Relaxed crystal structures

Li2S (Fm-3m), relaxed in r2SCAN:
{"group": "Fm-3m", "cell": {"a": 5.69}, "sites": [["S", "4a", 0, 0, 0], ["Li", "8c", 0.25, 0.25, 0.25]]}

Li2S (Pnma), relaxed in r2SCAN:
{"group": "Pnma", "cell": {"a": 6.292, "b": 3.801, "c": 7.222}, "sites": [["S", "4c", 0.2449, 0.25, 0.1095], ["Li", "4c", 0.859, 0.25, 0.0722], ["Li", "4c", 0.4792, 0.25, 0.8353]]}

Li2S (P63/mmc), relaxed in r2SCAN:
{"group": "P6_3/mmc", "cell": {"a": 4.019, "c": 6.064}, "sites": [["Li", "2a", 0, 0, 0], ["Li", "2c", "1/3", "2/3", 0.25], ["S", "2d", "1/3", "2/3", 0.75]]}

Li2S (P-62m), relaxed in r2SCAN:
{"group": "P-62m", "cell": {"a": 6.304, "c": 3.73}, "sites": [["Li", "3f", 0.2573, 0, 0], ["Li", "3g", 0.5871, 0, 0.5], ["S", "2c", "1/3", "2/3", 0], ["S", "1b", 0, 0, 0.5]]}

Li2S (P4/nmm), relaxed in r2SCAN:
{"group": "P4/nmm", "origin": 2, "cell": {"a": 3.781, "c": 6.149}, "sites": [["Li", "2a", 0.75, 0.25, 0], ["Li", "2c", 0.25, 0.25, 0.6325], ["S", "2c", 0.25, 0.25, 0.241]]}
